Relaxed crystal structures

Ga3SbAs2 (P42/mmc), relaxed in r2SCAN+rVV10:
{"group": "P4_2/mmc", "cell": {"a": 3.955, "c": 18.864}, "sites": [["Ga", "2e", 0, 0, 0.25], ["Ga", "4h", 0.5, 0.5, 0.0973], ["Sb", "2c", 0, 0.5, 0], ["As", "4i", 0, 0.5, 0.3257]]}

Ga3SbAs2 (I-4m2), relaxed in r2SCAN+rVV10:
{"group": "I-4m2", "cell": {"a": 4.104, "c": 17.385}, "sites": [["Sb", "2a", 0, 0, 0], ["As", "4e", 0, 0, 0.3292], ["Ga", "4f", 0, 0.5, 0.0914], ["Ga", "2d", 0, 0.5, 0.75]]}

Ga3SbAs2 (Cmc21), relaxed in r2SCAN+rVV10:
{"group": "Cmc2_1", "cell": {"a": 12.253, "b": 7.072, "c": 6.739}, "sites": [["Sb", "4a", 0, 0.33, 0.38], ["As", "8b", 0.3305, 0.3374, 0.3812], ["Ga", "4a", 0, 0.3133, 0.9904], ["Ga", "8b", 0.3244, 0.3406, 0.0152]]}

Ga3SbAs2 (C2), relaxed in r2SCAN+rVV10:
{"group": "C2", "cell": {"a": 12.947, "b": 5.796, "c": 8.208, "beta": 108.37}, "sites": [["Ga", "2a", 0, 0.026, 0], ["Ga", "4c", 0.8425, 0.4983, 0.184], ["Ga", "4c", 0.1669, 0.4793, 0.3442], ["Ga", "2b", 0, -0.0137, 0.5], ["Sb", "4c", 0.1665, 0.7458, 0.0865], ["As", "4c", 0.0016, 0.2435, 0.2594], ["As", "4c", 0.3348, 0.2429, 0.4225]]}

Ga3SbAs2 (C2), relaxed in r2SCAN+rVV10:
{"group": "C2", "cell": {"a": 12.953, "b": 5.799, "c": 12.296, "beta": 108.35}, "sites": [["Sb", "2a", 0, 0, 0], ["Sb", "4c", 0.3353, -0.0021, 0.4445], ["As", "4c", 0.8318, 0.4993, 0.1102], ["As", "4c", 0.1667, 0.4998, 0.2201], ["As", "4c", -0.004, -0.0007, 0.3263], ["Ga", "4c", 0.1732, 0.7372, 0.0576], ["Ga", "4c", -0.0003, 0.2668, 0.1716], ["Ga", "4c", 0.3314, 0.2583, 0.2691], ["Ga", "4c", 0.158, 0.7523, 0.3768], ["Ga", "2b", 0, 0.212, 0.5]]}

Ga3SbAs2 (C2), relaxed in r2SCAN+rVV10:
{"group": "C2", "cell": {"a": 12.953, "b": 5.8, "c": 16.388, "beta": 108.36}, "sites": [["Sb", "4c", 0.165, 0.7508, 0.042], ["Sb", "4c", 0.0017, 0.25, 0.3748], ["As", "4c", 0.0033, 0.2501, 0.1294], ["As", "4c", 0.3337, 0.2489, 0.2112], ["As", "4c", 0.167, 0.7496, 0.292], ["As", "4c", 0.3304, 0.251, 0.4569], ["Ga", "2a", 0, 0.0356, 0], ["Ga", "4c", 0.8418, 0.4983, 0.0927], ["Ga", "4c", 0.1685, 0.4889, 0.1733], ["Ga", "4c", 0, 0.9847, 0.2457], ["Ga", "4c", 0.3262, 0.0074, 0.3324], ["Ga", "4c", 0.1747, 0.5164, 0.4194], ["Ga", "2b", 0, 0.9726, 0.5]]}

Ga3SbAs2 (C2221), relaxed in r2SCAN+rVV10:
{"group": "C222_1", "cell": {"a": 5.807, "b": 17.363, "c": 5.8}, "sites": [["Sb", "4b", 0, 0.086, 0.25], ["As", "4b", 0, 0.4154, 0.25], ["As", "4b", 0, 0.7475, 0.25], ["Ga", "4a", 0.2709, 0, 0], ["Ga", "8c", 0.2582, 0.1705, 0.5174]]}

Ga3SbAs2 (I-4m2), relaxed in r2SCAN+rVV10:
{"group": "I-4m2", "cell": {"a": 4.105, "c": 225.785}, "sites": [["Sb", "2a", 0, 0, 0], ["Sb", "4e", 0.5, 0.5, 0.0141], ["Sb", "4e", 0, 0, 0.0282], ["Sb", "4e", 0.5, 0.5, 0.0423], ["Sb", "4e", 0, 0, 0.0564], ["Sb", "4e", 0.5, 0.5, 0.0705], ["Sb", "4e", 0, 0, 0.0845], ["As", "4e", 0.5, 0.5, 0.0977], ["As", "4e", 0, 0, 0.1099], ["As", "4e", 0.5, 0.5, 0.1221], ["As", "4e", 0, 0, 0.1343], ["As", "4e", 0.5, 0.5, 0.1464], ["As", "4e", 0, 0, 0.1586], ["As", "4e", 0.5, 0.5, 0.1708], ["As", "4e", 0, 0, 0.183], ["As", "4e", 0.5, 0.5, 0.1952], ["As", "4e", 0, 0, 0.2074], ["As", "4e", 0.5, 0.5, 0.2195], ["As", "4e", 0, 0, 0.2317], ["As", "4e", 0.5, 0.5, 0.2439], ["Ga", "4f", 0, 0.5, 0.007], ["Ga", "4f", 0.5, 0, 0.0211], ["Ga", "4f", 0, 0.5, 0.0352], ["Ga", "4f", 0.5, 0, 0.0493], ["Ga", "4f", 0, 0.5, 0.0634], ["Ga", "4f", 0.5, 0, 0.0775], ["Ga", "4f", 0, 0.5, 0.0916], ["Ga", "4f", 0.5, 0, 0.1038], ["Ga", "4f", 0, 0.5, 0.116], ["Ga", "4f", 0.5, 0, 0.1282], ["Ga", "4f", 0, 0.5, 0.1403], ["Ga", "4f", 0.5, 0, 0.1525], ["Ga", "4f", 0, 0.5, 0.1647], ["Ga", "4f", 0.5, 0, 0.1769], ["Ga", "4f", 0, 0.5, 0.1891], ["Ga", "4f", 0.5, 0, 0.2013], ["Ga", "4f", 0, 0.5, 0.2134], ["Ga", "4f", 0.5, 0, 0.2256], ["Ga", "4f", 0, 0.5, 0.2378], ["Ga", "2d", 0, 0.5, 0.75]]}

Ga3SbAs2 (Cc), relaxed in r2SCAN+rVV10:
{"group": "Cc", "cell": {"a": 7.098, "b": 12.303, "c": 7.092, "beta": 109.33}, "sites": [["Sb", "4a", 0, 0.9154, 0], ["As", "4a", 0.0009, 0.2544, -0.0007], ["As", "4a", 0.0004, 0.583, -0.0001], ["Ga", "4a", 0.3915, 0.9179, 0.1319], ["Ga", "4a", 0.3642, 0.5939, 0.1117], ["Ga", "4a", 0.3697, 0.2411, 0.13]]}

Ga3SbAs2 (Cc), relaxed in r2SCAN+rVV10:
{"group": "Cc", "cell": {"a": 12.276, "b": 7.084, "c": 13.431, "beta": 89.99}, "sites": [["Sb", "4a", 0, 0.1655, 0], ["As", "4a", 0.3394, 0.1695, -0.0001], ["As", "4a", 0.668, 0.1609, 0], ["Sb", "4a", 0.1699, 0, 0.2487], ["As", "4a", 0.5011, -0.0005, 0.2493], ["As", "4a", 0.8315, 0.0003, 0.2493], ["Ga", "4a", 0.1791, 0.9913, 0.0543], ["Ga", "4a", 0.8262, 0.9918, 0.0666], ["Ga", "4a", 0.5024, 0.0126, 0.0665], ["Ga", "4a", 0.9916, 0.8256, 0.3056], ["Ga", "4a", 0.3435, 0.8241, 0.315], ["Ga", "4a", 0.167, 0.3505, 0.3153]]}

Ga3SbAs2 (I222), relaxed in r2SCAN+rVV10:
{"group": "I222", "cell": {"a": 5.802, "b": 11.593, "c": 17.382}, "sites": [["Ga", "8k", 0.2305, 0.3755, 0.4167], ["Ga", "8k", 0.2336, 0.3662, 0.754], ["Ga", "8k", 0.2402, 0.1168, 0.5872], ["Sb", "4g", 0, 0.254, 0], ["Sb", "4i", 0, 0, 0.1707], ["As", "2b", 0.5, 0, 0], ["As", "2c", 0, 0, 0.5], ["As", "4j", 0, 0.5, 0.1679], ["As", "8k", 0.0016, 0.2475, 0.3339]]}
